Relaxed structures from a DFT study of these cases:
- a 2-atom Ta cluster on bare monoclinic HfO2(-111)
- a single Ta adatom on bare monoclinic HfO2(-111)
- a 3-atom Ta cluster on bare monoclinic HfO2(-111)
- a 4-atom Ta cluster on bare monoclinic HfO2(-111)
- a 5-atom Ta cluster on bare monoclinic HfO2(-111)
- a 6-atom Ta cluster on bare monoclinic HfO2(-111)

They can include metastable forms and reference structures, such as a clean host or a free molecule. Learned potentials proposed many of the starting structures, and made any amorphous part.

A slab (Hf36O72Ta5, net moment 1 μB), relaxed in r2SCAN+rVV10 with the first 36 atoms held:
113
Lattice="11.8704 0 0 -4.9449 11.0328 0 0 0 27.3" pbc="T T F"
O 7.924 3.174 2
O 2.319 6.852 2
O -3.286 10.529 2
O 10.59 0.416 2.448
O 4.985 4.093 2.448
O -0.62 7.771 2.448
O 4.385 0.5 2.553
O -1.22 4.177 2.553
O 5.045 7.855 2.553
O 8.164 0.628 2.949
Hf 9.442 2.306 2.904
O 2.559 4.306 2.949
Hf 3.837 5.984 2.904
O -3.046 7.983 2.949
Hf -1.768 9.662 2.904
O 1.771 1.988 3.136
O 8.036 5.665 3.136
O 2.431 9.343 3.136
Hf 3.79 2.556 3.16
Hf -1.815 6.234 3.16
Hf 4.451 9.911 3.16
Hf 6.25 0.095 3.445
Hf 0.579 0.316 3.425
Hf 0.645 3.772 3.445
Hf 6.844 3.994 3.425
Hf 6.91 7.45 3.445
Hf 1.239 7.671 3.425
O 5.826 2.098 3.943
O 0.221 5.776 3.943
O 6.486 9.454 3.943
O -0.571 2.208 4.154
O 5.695 5.886 4.154
O 0.09 9.564 4.154
O 8.513 3.06 4.492
O 2.908 6.738 4.492
O -2.697 10.416 4.492
O 3.743 2.879 5.134
O -1.89 6.551 5.107
O 4.383 10.217 5.143
O 6.643 0.177 5.507
O 1.026 3.823 5.505
O 7.28 7.542 5.489
O 0.234 0.267 5.733
O 6.495 3.927 5.739
O 0.888 7.635 5.714
Hf 5.498 2.021 6.033
Hf -0.116 5.702 6.046
Hf 6.139 9.378 6.03
O 4.224 0.43 6.213
Hf -0.292 2.231 6.306
O -1.376 4.09 6.273
Hf 5.988 5.909 6.301
O 4.901 7.778 6.293
Hf 0.373 9.586 6.275
O 9.613 1.666 6.538
Hf 8.542 3.531 6.499
O 4.051 5.337 6.542
Hf 2.933 7.197 6.502
Hf -2.665 10.893 6.475
O -1.583 9.056 6.557
Hf 2.778 3.775 6.729
Hf -2.841 7.434 6.705
Hf 8.37 0.069 6.756
O 8.029 5.514 7.017
O 1.787 1.841 7.058
O 2.423 9.172 7.065
O 1.655 5.622 7.186
O 7.23 1.917 7.315
O -4.001 9.28 7.274
O -1.121 6.656 7.528
O 4.552 2.874 7.653
O 5.205 10.3 7.652
O 0.406 10.042 8.309
O -0.326 2.414 8.354
O 5.932 6.158 8.354
O -2.43 10.921 8.612
O 8.811 3.608 8.677
O 3.224 7.248 8.681
O 2.466 3.661 8.817
O -3.252 7.311 8.817
O 3.085 10.989 8.858
O -0.071 5.016 9.188
Hf 1.444 1.729 9.264
Hf 7.594 5.423 9.346
Hf 2.088 9.072 9.342
Hf -3.662 9.347 9.312
Hf 7.619 1.974 9.363
Hf 1.955 5.632 9.361
O 0.748 7.45 9.511
Hf 4.493 3.121 9.623
Hf -1.259 6.918 9.552
Hf 5.151 10.633 9.62
O 0.25 0.102 9.821
O 6.495 3.705 9.784
O 6.272 8.817 9.75
O 5.727 1.355 9.867
Hf -1.212 3.529 9.89
Hf -0.57 10.751 9.87
Hf 5.054 7.134 10.014
O -1.81 8.962 10.153
O 3.285 1.609 10.311
O 9.475 1.573 10.251
O 3.985 5.154 10.301
O -2.337 5.388 10.515
O 3.892 9.174 10.517
O 0.535 2.781 10.794
O 6.667 6.303 10.812
O 0.828 9.687 10.857
Ta 0.92 7.3 11.629
Ta 0.894 4.458 11.952
Ta 3.22 5.723 12.152
Ta -1.196 5.712 12.301
Ta 3.284 8.195 12.255

A slab (Hf36O72Ta5, net moment 1 μB), relaxed in r2SCAN+rVV10 with the first 36 atoms held:
113
Lattice="11.8704 0 0 -4.9449 11.0328 0 0 0 27.3" pbc="T T F"
O 7.924 3.174 2
O 2.319 6.852 2
O -3.286 10.529 2
O 10.59 0.416 2.448
O 4.985 4.093 2.448
O -0.62 7.771 2.448
O 4.385 0.5 2.553
O -1.22 4.177 2.553
O 5.045 7.855 2.553
O 8.164 0.628 2.949
Hf 9.442 2.306 2.904
O 2.559 4.306 2.949
Hf 3.837 5.984 2.904
O -3.046 7.983 2.949
Hf -1.768 9.662 2.904
O 1.771 1.988 3.136
O 8.036 5.665 3.136
O 2.431 9.343 3.136
Hf 3.79 2.556 3.16
Hf -1.815 6.234 3.16
Hf 4.451 9.911 3.16
Hf 6.25 0.095 3.445
Hf 0.579 0.316 3.425
Hf 0.645 3.772 3.445
Hf 6.844 3.994 3.425
Hf 6.91 7.45 3.445
Hf 1.239 7.671 3.425
O 5.826 2.098 3.943
O 0.221 5.776 3.943
O 6.486 9.454 3.943
O -0.571 2.208 4.154
O 5.695 5.886 4.154
O 0.09 9.564 4.154
O 8.513 3.06 4.492
O 2.908 6.738 4.492
O -2.697 10.416 4.492
O 3.709 2.873 5.108
O -1.875 6.549 5.137
O 4.402 10.243 5.138
O 6.631 0.136 5.502
O 1.016 3.866 5.488
O 7.303 7.535 5.508
O 0.229 0.259 5.735
O 6.496 3.956 5.718
O 0.896 7.622 5.731
Hf 5.492 2.02 6.048
Hf -0.124 5.699 6.029
Hf 6.149 9.387 6.038
O 4.885 7.786 6.196
O 4.227 0.417 6.271
Hf -0.278 2.243 6.299
O -1.373 4.103 6.275
Hf 5.976 5.911 6.27
Hf 0.371 9.587 6.296
Hf 8.535 3.493 6.5
Hf 2.945 7.213 6.473
O -1.598 9.037 6.535
Hf -2.676 10.903 6.502
O 9.667 1.654 6.551
O 4.029 5.379 6.554
Hf 8.381 0.098 6.749
Hf 2.764 3.755 6.711
Hf -2.832 7.448 6.736
O 1.744 1.847 7.035
O 8.045 5.49 7.056
O 2.446 9.19 7.061
O 7.258 1.918 7.18
O 1.615 5.6 7.276
O -3.983 9.298 7.307
O 4.488 2.996 7.521
O -1.057 6.624 7.635
O 5.205 10.222 7.673
O 6.042 6.402 8.3
O 0.333 9.764 8.345
O -0.328 2.594 8.362
O 3.23 7.239 8.605
O 8.811 3.517 8.662
O -2.395 10.983 8.688
O 2.382 3.63 8.835
O -3.188 7.347 8.82
O 3.122 11.008 8.838
O 5.479 1.326 9.139
Hf 7.774 5.396 9.244
Hf 1.984 5.67 9.315
Hf 2.132 9.059 9.251
Hf 1.304 1.79 9.398
Hf 7.473 1.943 9.425
Hf -3.601 9.342 9.358
Hf 4.38 3.211 9.546
O 6.376 3.783 9.456
Hf -1.105 6.946 9.6
O 0.209 0.057 9.741
Hf 5.133 10.492 9.655
O 0.074 5.139 9.78
O 0.944 7.445 9.785
Hf 5.085 7.048 9.887
O 6.402 8.718 9.921
Hf -0.569 10.84 9.857
Hf -1.252 3.529 9.961
O 3.848 5.286 10.154
O -1.741 8.937 10.232
O -2.308 5.445 10.274
O 3.954 8.942 10.317
O 9.559 1.5 10.367
O 3.255 1.73 10.568
O 0.321 2.644 10.836
O 6.542 5.918 10.837
O 1.149 10.05 10.783
Ta 6.493 3.741 11.642
Ta 6.505 0.572 12.044
Ta 8.596 2.055 12.119
Ta 4.454 2.116 12.337
Ta 6.607 2.393 13.9

A slab (Hf36O72Ta5, net moment 3 μB), relaxed in r2SCAN+rVV10 with the first 36 atoms held:
113
Lattice="11.8704 0 0 -4.9449 11.0328 0 0 0 27.3" pbc="T T F"
O 7.924 3.174 2
O 2.319 6.852 2
O -3.286 10.529 2
O 10.59 0.416 2.448
O 4.985 4.093 2.448
O -0.62 7.771 2.448
O 4.385 0.5 2.553
O -1.22 4.177 2.553
O 5.045 7.855 2.553
O 8.164 0.628 2.949
Hf 9.442 2.306 2.904
O 2.559 4.306 2.949
Hf 3.837 5.984 2.904
O -3.046 7.983 2.949
Hf -1.768 9.662 2.904
O 1.771 1.988 3.136
O 8.036 5.665 3.136
O 2.431 9.343 3.136
Hf 3.79 2.556 3.16
Hf -1.815 6.234 3.16
Hf 4.451 9.911 3.16
Hf 6.25 0.095 3.445
Hf 0.579 0.316 3.425
Hf 0.645 3.772 3.445
Hf 6.844 3.994 3.425
Hf 6.91 7.45 3.445
Hf 1.239 7.671 3.425
O 5.826 2.098 3.943
O 0.221 5.776 3.943
O 6.486 9.454 3.943
O -0.571 2.208 4.154
O 5.695 5.886 4.154
O 0.09 9.564 4.154
O 8.513 3.06 4.492
O 2.908 6.738 4.492
O -2.697 10.416 4.492
O 3.731 2.876 5.136
O -1.865 6.564 5.133
O 4.389 10.252 5.114
O 6.633 0.185 5.498
O 1.034 3.858 5.501
O 7.294 7.511 5.503
O 0.222 0.28 5.723
O 6.498 3.945 5.734
O 0.887 7.612 5.736
Hf 5.487 2.019 6.028
Hf -0.115 5.703 6.029
Hf 6.149 9.382 6.045
O 4.232 0.428 6.249
O -1.387 4.104 6.207
O 4.883 7.765 6.222
Hf -0.286 2.238 6.282
Hf 5.976 5.916 6.293
Hf 0.377 9.597 6.303
Hf 8.542 3.539 6.485
Hf 2.935 7.216 6.491
Hf -2.675 10.887 6.497
O 9.644 1.682 6.604
O 4.017 5.348 6.559
O -1.567 9.027 6.562
Hf 8.388 0.056 6.735
Hf 2.767 3.753 6.739
Hf -2.833 7.454 6.734
O 2.417 9.194 7.025
O 1.757 1.833 7.053
O 8.037 5.52 7.06
O -3.97 9.305 7.209
O 7.216 1.925 7.278
O 1.616 5.596 7.295
O 4.535 2.924 7.644
O -1.061 6.549 7.647
O 5.122 10.194 7.592
O -0.233 2.732 8.315
O 5.96 6.233 8.336
O 0.335 9.896 8.344
O 8.787 3.587 8.617
O 3.196 7.275 8.639
O -2.336 10.999 8.664
O 2.432 3.662 8.841
O -3.126 7.363 8.817
O 3.031 11.01 8.846
Hf 1.446 1.761 9.341
Hf 7.555 2.004 9.311
Hf 7.699 5.456 9.297
Hf 1.989 5.664 9.338
Hf 1.998 9.114 9.334
Hf -3.558 9.377 9.356
O 0.106 0.148 9.502
Hf 4.498 3.291 9.603
Hf -1.12 6.829 9.62
O 6.355 8.697 9.558
Hf 5.029 10.63 9.639
O 6.503 3.812 9.748
O 0.885 7.403 9.737
O 5.625 1.49 9.786
Hf -1.248 3.436 9.858
O 0.115 5.055 9.874
Hf 4.977 7.138 9.896
Hf -0.531 10.827 10.031
O 9.41 1.641 10.16
O 3.859 5.285 10.244
O -2.333 5.316 10.316
O -1.581 8.842 10.292
O 3.242 1.899 10.521
O 3.854 8.998 10.495
O 6.701 6.381 10.83
O 1.07 9.986 10.811
O 0.129 2.366 10.887
Ta 0.235 0.216 11.654
Ta 6.944 8.304 11.676
Ta -2.599 9.438 12.077
Ta 2.629 0.88 12.216
Ta 4.897 9.557 12.259

A slab (Hf36O72Ta5, net moment 1 μB), relaxed in r2SCAN+rVV10 with the first 36 atoms held:
113
Lattice="11.8704 0 0 -4.9449 11.0328 0 0 0 27.3" pbc="T T F"
O 7.924 3.174 2
O 2.319 6.852 2
O -3.286 10.529 2
O 10.59 0.416 2.448
O 4.985 4.093 2.448
O -0.62 7.771 2.448
O 4.385 0.5 2.553
O -1.22 4.177 2.553
O 5.045 7.855 2.553
O 8.164 0.628 2.949
Hf 9.442 2.306 2.904
O 2.559 4.306 2.949
Hf 3.837 5.984 2.904
O -3.046 7.983 2.949
Hf -1.768 9.662 2.904
O 1.771 1.988 3.136
O 8.036 5.665 3.136
O 2.431 9.343 3.136
Hf 3.79 2.556 3.16
Hf -1.815 6.234 3.16
Hf 4.451 9.911 3.16
Hf 6.25 0.095 3.445
Hf 0.579 0.316 3.425
Hf 0.645 3.772 3.445
Hf 6.844 3.994 3.425
Hf 6.91 7.45 3.445
Hf 1.239 7.671 3.425
O 5.826 2.098 3.943
O 0.221 5.776 3.943
O 6.486 9.454 3.943
O -0.571 2.208 4.154
O 5.695 5.886 4.154
O 0.09 9.564 4.154
O 8.513 3.06 4.492
O 2.908 6.738 4.492
O -2.697 10.416 4.492
O 3.742 2.887 5.138
O -1.893 6.553 5.107
O 4.39 10.226 5.136
O 6.643 0.181 5.509
O 1.026 3.813 5.502
O 7.28 7.545 5.488
O 0.236 0.266 5.731
O 6.493 3.937 5.734
O 0.89 7.635 5.717
Hf 5.491 2.032 6.039
Hf -0.114 5.698 6.048
Hf 6.142 9.376 6.029
O 4.225 0.43 6.197
Hf -0.289 2.231 6.296
O -1.378 4.094 6.269
Hf 5.987 5.92 6.303
O 4.892 7.78 6.275
Hf 0.37 9.588 6.269
O 9.613 1.681 6.536
Hf 8.534 3.55 6.502
Hf 2.93 7.173 6.498
Hf -2.659 10.889 6.474
O 4.06 5.33 6.551
O -1.575 9.055 6.555
Hf 8.379 0.095 6.735
Hf 2.776 3.774 6.746
Hf -2.842 7.431 6.71
O 8.013 5.525 7.027
O 1.785 1.832 7.062
O 2.44 9.168 7.055
O 1.653 5.598 7.179
O 7.229 1.946 7.307
O -3.99 9.276 7.278
O -1.119 6.669 7.521
O 5.209 10.301 7.635
O 4.544 2.864 7.673
O -0.328 2.41 8.346
O 0.437 10.076 8.302
O 5.938 6.264 8.364
O -2.372 10.914 8.606
O 8.815 3.631 8.69
O 3.207 7.201 8.66
O 2.458 3.651 8.832
O -3.224 7.305 8.836
O 3.075 11.025 8.816
O -0.122 5.004 9.145
Hf 1.473 1.704 9.249
Hf 2.173 9.074 9.24
Hf -3.623 9.344 9.318
Hf 7.61 1.986 9.359
Hf 7.558 5.471 9.403
Hf 1.877 5.622 9.414
Hf -1.227 6.888 9.546
O 0.77 7.455 9.453
Hf 5.163 10.627 9.599
Hf 4.472 3.136 9.654
O 6.473 3.73 9.744
O 0.286 0.093 9.784
O 6.34 8.82 9.791
O 5.743 1.356 9.923
Hf -1.227 3.487 9.857
Hf -0.522 10.723 9.886
Hf 5.002 7.212 9.978
O 9.469 1.581 10.234
O -1.76 8.961 10.16
O 3.294 1.585 10.314
O 3.952 5.174 10.344
O 3.956 9.13 10.272
O -2.343 5.409 10.578
O 0.494 2.706 10.782
O 6.587 6.327 10.841
O 0.937 9.582 10.84
Ta 0.891 7.427 11.635
Ta 0.9 4.255 12.054
Ta 2.994 5.74 12.104
Ta -1.147 5.796 12.34
Ta 1.013 6.091 13.9

A slab (Hf36O72Ta5, net moment 1 μB), relaxed in r2SCAN+rVV10 with the first 36 atoms held:
113
Lattice="11.8704 0 0 -4.9449 11.0328 0 0 0 27.3" pbc="T T F"
O 7.924 3.174 2
O 2.319 6.852 2
O -3.286 10.529 2
O 10.59 0.416 2.448
O 4.985 4.093 2.448
O -0.62 7.771 2.448
O 4.385 0.5 2.553
O -1.22 4.177 2.553
O 5.045 7.855 2.553
O 8.164 0.628 2.949
Hf 9.442 2.306 2.904
O 2.559 4.306 2.949
Hf 3.837 5.984 2.904
O -3.046 7.983 2.949
Hf -1.768 9.662 2.904
O 1.771 1.988 3.136
O 8.036 5.665 3.136
O 2.431 9.343 3.136
Hf 3.79 2.556 3.16
Hf -1.815 6.234 3.16
Hf 4.451 9.911 3.16
Hf 6.25 0.095 3.445
Hf 0.579 0.316 3.425
Hf 0.645 3.772 3.445
Hf 6.844 3.994 3.425
Hf 6.91 7.45 3.445
Hf 1.239 7.671 3.425
O 5.826 2.098 3.943
O 0.221 5.776 3.943
O 6.486 9.454 3.943
O -0.571 2.208 4.154
O 5.695 5.886 4.154
O 0.09 9.564 4.154
O 8.513 3.06 4.492
O 2.908 6.738 4.492
O -2.697 10.416 4.492
O 3.722 2.897 5.135
O -1.86 6.564 5.127
O 4.391 10.253 5.134
O 6.631 0.153 5.503
O 1.043 3.861 5.508
O 7.297 7.531 5.49
O 0.225 0.273 5.735
O 6.49 3.956 5.725
O 0.899 7.623 5.733
Hf -0.101 5.69 6.03
Hf 6.139 9.382 6.024
Hf 5.472 2.037 6.066
O 4.216 0.42 6.229
O -1.388 4.114 6.195
O 4.876 7.784 6.188
Hf -0.28 2.262 6.293
Hf 5.971 5.917 6.271
Hf 0.375 9.595 6.274
Hf 8.532 3.512 6.48
Hf 2.937 7.218 6.494
O -1.582 9.029 6.533
Hf -2.685 10.902 6.487
O 9.653 1.668 6.58
O 4.042 5.365 6.596
Hf 8.366 0.098 6.75
Hf -2.826 7.451 6.704
Hf 2.808 3.734 6.797
O 8.038 5.511 7.029
O 1.74 1.844 7.079
O 2.421 9.199 7.085
O 7.228 1.929 7.226
O 1.627 5.605 7.298
O -4.012 9.264 7.266
O -1.061 6.596 7.633
O 4.501 2.872 7.655
O 5.181 10.212 7.652
O -0.307 2.742 8.314
O 6.042 6.422 8.302
O 0.356 9.945 8.317
O 8.875 3.603 8.61
O 3.244 7.276 8.618
O -2.413 10.848 8.568
O 8.069 0.016 8.845
O -3.17 7.367 8.796
O 2.43 3.691 8.913
Hf 7.788 5.443 9.212
Hf 2.017 5.708 9.343
Hf 2.099 9.156 9.337
Hf -3.633 9.33 9.317
Hf 1.318 1.802 9.357
Hf 7.633 2.048 9.392
O 6.43 3.823 9.519
O 0.208 0.077 9.649
Hf -1.097 6.964 9.59
Hf 5.136 10.506 9.62
O 5.651 1.361 9.691
O 0.924 7.521 9.729
Hf 4.41 3.157 9.808
Hf -0.679 10.78 9.81
Hf -1.205 3.587 9.936
O 0.104 5.206 9.852
Hf 5.061 7.08 9.883
O 6.373 8.755 9.911
O -1.759 8.962 10.246
O 3.164 1.542 10.259
O 9.623 1.516 10.289
O 3.838 5.381 10.263
O -2.296 5.485 10.278
O 3.929 8.992 10.338
O 0.325 2.662 10.803
O 6.606 6.04 10.838
O 1.02 10.108 10.856
Ta 6.756 4.023 11.679
Ta 6.266 0.992 11.797
Ta 8.603 2.004 12.039
Ta 4.752 2.909 12.756
Ta 6.909 2.524 13.966

A slab (Hf36O72Ta5, net moment 1 μB), relaxed in PBEsol with the first 36 atoms held:
113
Lattice="11.8704 0 0 -4.9449 11.0328 0 0 0 27.3" pbc="T T F"
O 7.924 3.174 2
O 2.319 6.852 2
O -3.286 10.529 2
O 10.59 0.416 2.448
O 4.985 4.093 2.448
O -0.62 7.771 2.448
O 4.385 0.5 2.553
O -1.22 4.177 2.553
O 5.045 7.855 2.553
O 8.164 0.628 2.949
Hf 9.442 2.306 2.904
O 2.559 4.306 2.949
Hf 3.837 5.984 2.904
O -3.046 7.983 2.949
Hf -1.768 9.662 2.904
O 1.771 1.988 3.136
O 8.036 5.665 3.136
O 2.431 9.343 3.136
Hf 3.79 2.556 3.16
Hf -1.815 6.234 3.16
Hf 4.451 9.911 3.16
Hf 6.25 0.095 3.445
Hf 0.579 0.316 3.425
Hf 0.645 3.772 3.445
Hf 6.844 3.994 3.425
Hf 6.91 7.45 3.445
Hf 1.239 7.671 3.425
O 5.826 2.098 3.943
O 0.221 5.776 3.943
O 6.486 9.454 3.943
O -0.571 2.208 4.154
O 5.695 5.886 4.154
O 0.09 9.564 4.154
O 8.513 3.06 4.492
O 2.908 6.738 4.492
O -2.697 10.416 4.492
O 3.725 2.875 5.137
O -1.865 6.56 5.135
O 4.39 10.248 5.111
O 6.628 0.188 5.493
O 1.033 3.861 5.502
O 7.293 7.51 5.503
O 0.22 0.277 5.717
O 6.498 3.946 5.729
O 0.888 7.607 5.733
Hf 5.476 2.018 6.021
Hf -0.116 5.698 6.024
Hf 6.154 9.373 6.034
O 4.231 0.422 6.245
O -1.391 4.101 6.201
O 4.88 7.764 6.226
Hf -0.284 2.239 6.276
Hf 5.977 5.918 6.298
Hf 0.381 9.595 6.301
Hf 8.537 3.537 6.481
Hf 2.931 7.213 6.494
Hf -2.681 10.882 6.495
O 9.642 1.681 6.603
O 4.017 5.348 6.567
O -1.562 9.025 6.561
Hf 8.378 0.062 6.716
Hf -2.828 7.456 6.741
Hf 2.765 3.752 6.75
O 2.417 9.192 7.011
O 1.747 1.829 7.052
O 8.035 5.518 7.061
O -3.967 9.301 7.202
O 7.212 1.929 7.264
O 1.623 5.597 7.303
O 4.525 2.917 7.642
O -1.055 6.545 7.643
O 5.121 10.201 7.579
O -0.238 2.737 8.306
O 5.957 6.226 8.339
O 0.336 9.887 8.345
O 8.785 3.582 8.619
O -2.33 10.995 8.65
O 3.199 7.298 8.669
O -3.112 7.354 8.82
O 3.007 11.01 8.812
O 2.422 3.646 8.851
Hf 1.432 1.741 9.34
Hf 7.541 2.008 9.294
Hf 7.697 5.441 9.283
Hf 1.996 5.663 9.342
Hf 1.983 9.123 9.341
Hf -3.543 9.381 9.354
O 0.088 0.122 9.47
O 6.381 8.657 9.526
Hf 4.476 3.27 9.607
Hf -1.117 6.812 9.618
Hf 4.998 10.645 9.579
O 6.488 3.804 9.729
O 0.887 7.394 9.746
O 5.622 1.489 9.796
Hf -1.243 3.421 9.855
O 0.12 5.043 9.889
Hf 4.982 7.149 9.906
Hf -0.551 10.836 10.026
O 9.389 1.616 10.149
O 3.861 5.27 10.231
O -2.332 5.303 10.311
O -1.554 8.829 10.297
O 3.228 1.848 10.523
O 3.913 9.099 10.503
O 6.701 6.351 10.83
O 1.065 9.992 10.811
O 0.108 2.311 10.865
Ta 0.205 0.094 11.597
Ta 7.034 8.268 11.589
Ta -2.45 9.439 12.104
Ta 2.605 0.815 12.233
Ta 5.028 9.445 12.28

A slab (Hf36O72Ta5, net moment 1 μB), relaxed in rev-vdW-DF2 with the first 36 atoms held:
113
Lattice="11.8704 0 0 -4.9449 11.0328 0 0 0 27.3" pbc="T T F"
O 7.924 3.174 2
O 2.319 6.852 2
O -3.286 10.529 2
O 10.59 0.416 2.448
O 4.985 4.093 2.448
O -0.62 7.771 2.448
O 4.385 0.5 2.553
O -1.22 4.177 2.553
O 5.045 7.855 2.553
O 8.164 0.628 2.949
Hf 9.442 2.306 2.904
O 2.559 4.306 2.949
Hf 3.837 5.984 2.904
O -3.046 7.983 2.949
Hf -1.768 9.662 2.904
O 1.771 1.988 3.136
O 8.036 5.665 3.136
O 2.431 9.343 3.136
Hf 3.79 2.556 3.16
Hf -1.815 6.234 3.16
Hf 4.451 9.911 3.16
Hf 6.25 0.095 3.445
Hf 0.579 0.316 3.425
Hf 0.645 3.772 3.445
Hf 6.844 3.994 3.425
Hf 6.91 7.45 3.445
Hf 1.239 7.671 3.425
O 5.826 2.098 3.943
O 0.221 5.776 3.943
O 6.486 9.454 3.943
O -0.571 2.208 4.154
O 5.695 5.886 4.154
O 0.09 9.564 4.154
O 8.513 3.06 4.492
O 2.908 6.738 4.492
O -2.697 10.416 4.492
O 4.388 10.25 5.125
O 3.721 2.874 5.152
O -1.87 6.562 5.15
O 6.631 0.189 5.507
O 1.038 3.862 5.516
O 7.298 7.512 5.517
O 0.219 0.274 5.738
O 6.494 3.943 5.749
O 0.883 7.605 5.754
Hf 5.478 2.02 6.043
Hf -0.117 5.701 6.046
Hf 6.155 9.376 6.054
O -1.393 4.101 6.223
O 4.879 7.764 6.247
O 4.228 0.422 6.275
Hf -0.285 2.239 6.302
Hf 5.976 5.917 6.322
Hf 0.381 9.595 6.328
Hf 8.534 3.531 6.501
Hf 2.927 7.208 6.515
Hf -2.684 10.874 6.519
O 9.64 1.676 6.621
O 4.014 5.343 6.581
O -1.566 9.019 6.582
Hf 8.377 0.052 6.746
Hf 2.764 3.744 6.778
Hf -2.833 7.447 6.774
O 2.419 9.188 7.037
O 1.749 1.824 7.086
O 8.033 5.514 7.091
O 7.206 1.92 7.304
O 1.614 5.59 7.342
O -3.975 9.296 7.25
O 5.129 10.196 7.619
O 4.532 2.915 7.684
O -1.054 6.537 7.688
O -0.25 2.724 8.349
O 5.945 6.213 8.382
O 0.332 9.877 8.387
O 8.786 3.577 8.653
O 3.201 7.29 8.702
O -2.332 10.989 8.701
O 2.423 3.64 8.894
O -3.124 7.346 8.87
O 3.012 10.999 8.859
Hf 7.541 1.998 9.348
Hf 7.692 5.435 9.336
Hf 1.431 1.739 9.392
Hf 1.99 5.655 9.396
Hf 1.979 9.12 9.403
Hf -3.554 9.372 9.421
O 0.087 0.121 9.533
O 6.359 8.659 9.594
Hf 5.002 10.618 9.639
Hf 4.475 3.263 9.665
Hf -1.122 6.807 9.676
O 5.617 1.474 9.835
O 6.49 3.795 9.802
O 0.886 7.389 9.815
Hf -1.252 3.413 9.917
O 0.115 5.032 9.941
Hf 4.971 7.134 9.969
Hf -0.565 10.83 10.087
O 9.385 1.609 10.223
O 3.85 5.265 10.313
O -2.343 5.295 10.387
O -1.563 8.822 10.359
O 3.226 1.842 10.593
O 3.898 9.079 10.572
O 0.121 2.321 10.93
O 6.698 6.342 10.894
O 1.063 9.99 10.882
Ta 0.203 0.097 11.687
Ta 7.028 8.259 11.69
Ta -2.442 9.431 12.2
Ta 2.608 0.822 12.341
Ta 5.015 9.45 12.381

A slab (Hf36O72Ta5, net moment 1 μB), relaxed in PBEsol with the first 36 atoms held:
113
Lattice="11.8704 0 0 -4.9449 11.0328 0 0 0 27.3" pbc="T T F"
O 7.924 3.174 2
O 2.319 6.852 2
O -3.286 10.529 2
O 10.59 0.416 2.448
O 4.985 4.093 2.448
O -0.62 7.771 2.448
O 4.385 0.5 2.553
O -1.22 4.177 2.553
O 5.045 7.855 2.553
O 8.164 0.628 2.949
Hf 9.442 2.306 2.904
O 2.559 4.306 2.949
Hf 3.837 5.984 2.904
O -3.046 7.983 2.949
Hf -1.768 9.662 2.904
O 1.771 1.988 3.136
O 8.036 5.665 3.136
O 2.431 9.343 3.136
Hf 3.79 2.556 3.16
Hf -1.815 6.234 3.16
Hf 4.451 9.911 3.16
Hf 6.25 0.095 3.445
Hf 0.579 0.316 3.425
Hf 0.645 3.772 3.445
Hf 6.844 3.994 3.425
Hf 6.91 7.45 3.445
Hf 1.239 7.671 3.425
O 5.826 2.098 3.943
O 0.221 5.776 3.943
O 6.486 9.454 3.943
O -0.571 2.208 4.154
O 5.695 5.886 4.154
O 0.09 9.564 4.154
O 8.513 3.06 4.492
O 2.908 6.738 4.492
O -2.697 10.416 4.492
O 3.741 2.886 5.138
O -1.895 6.552 5.106
O 4.389 10.227 5.136
O 6.642 0.182 5.507
O 1.024 3.813 5.5
O 7.278 7.546 5.486
O 0.237 0.266 5.727
O 6.495 3.935 5.73
O 0.891 7.633 5.715
Hf 5.487 2.027 6.032
Hf -0.116 5.692 6.04
Hf 6.138 9.372 6.022
O 4.222 0.428 6.194
Hf -0.286 2.233 6.293
O -1.383 4.092 6.26
Hf 5.989 5.922 6.295
O 4.889 7.778 6.27
Hf 0.374 9.59 6.268
O 9.614 1.682 6.542
Hf 8.529 3.546 6.5
Hf 2.923 7.17 6.5
Hf -2.663 10.889 6.473
O 4.063 5.332 6.551
O -1.574 9.057 6.559
Hf 8.378 0.095 6.739
Hf -2.841 7.434 6.71
Hf 2.776 3.778 6.752
O 8.005 5.525 7.029
O 1.782 1.834 7.063
O 2.436 9.168 7.056
O 1.652 5.593 7.175
O 7.229 1.941 7.305
O -3.99 9.276 7.272
O -1.123 6.664 7.515
O 5.205 10.296 7.63
O 4.543 2.864 7.667
O -0.321 2.429 8.342
O 0.442 10.089 8.296
O 5.939 6.28 8.36
O -2.375 10.919 8.607
O 8.81 3.634 8.69
O 3.207 7.192 8.656
O 2.466 3.655 8.837
O -3.228 7.306 8.83
O 3.076 11.02 8.821
O -0.13 5.007 9.133
Hf 1.471 1.705 9.249
Hf 2.169 9.067 9.243
Hf -3.621 9.348 9.308
Hf 7.612 1.988 9.353
Hf 7.558 5.469 9.396
Hf 1.863 5.625 9.422
O 0.764 7.466 9.436
Hf -1.234 6.887 9.537
Hf 4.472 3.132 9.647
Hf 5.158 10.621 9.592
O 6.471 3.731 9.736
O 0.279 0.092 9.766
O 6.343 8.822 9.796
O 5.742 1.364 9.925
Hf -1.229 3.487 9.852
Hf -0.52 10.723 9.879
Hf 5.011 7.211 9.958
O -1.761 8.961 10.147
O 9.469 1.579 10.222
O 3.296 1.586 10.311
O 3.96 9.117 10.273
O 3.959 5.177 10.377
O -2.346 5.413 10.576
O 0.479 2.685 10.788
O 6.583 6.324 10.834
O 0.925 9.584 10.837
Ta 0.88 7.43 11.602
Ta 0.904 4.276 11.993
Ta 2.983 5.762 12.097
Ta -1.14 5.818 12.321
Ta 1.002 6.066 13.867
